Relaxed crystal structures

AuBS2 (I-42d), relaxed in r2SCAN:
{"group": "I-42d", "cell": {"a": 5.352, "c": 8.946}, "sites": [["Au", "4a", 0, 0, 0], ["B", "4b", 0, 0, 0.5], ["S", "8d", 0.3343, 0.25, 0.125]]}

CuBSe2 (Pna21), relaxed in r2SCAN:
{"group": "Pna2_1", "cell": {"a": 6.136, "b": 7.381, "c": 5.986}, "sites": [["Cu", "4a", 0.0877, 0.6257, 0.995], ["B", "4a", 0.0647, 0.1266, 0.9866], ["Se", "4a", 0.0577, 0.1044, 0.3392], ["Se", "4a", 0.1072, 0.644, 0.3879]]}

CuBS2 (R3c), relaxed in r2SCAN:
{"group": "R3c", "cell": {"a": 14.617, "c": 6.906}, "sites": [["Cu", "18b", 0.3265, 0.1216, 0.306], ["B", "18b", 0.1292, 0.0284, 0.0207], ["S", "18b", 0.2642, 0.0568, 0.0065], ["S", "18b", 0.1101, 0.1409, 0.0229]]}

CuBS2 (Cc), relaxed in r2SCAN:
{"group": "Cc", "cell": {"a": 3.825, "b": 13.317, "c": 5.436, "beta": 103.89}, "sites": [["Cu", "4a", 0.904, 0.1948, 0.741], ["B", "4a", 0.2064, 0.0589, 0.3456], ["S", "4a", 0.1421, 0.0589, -0.0015], ["S", "4a", 0.3185, 0.1783, 0.4962]]}
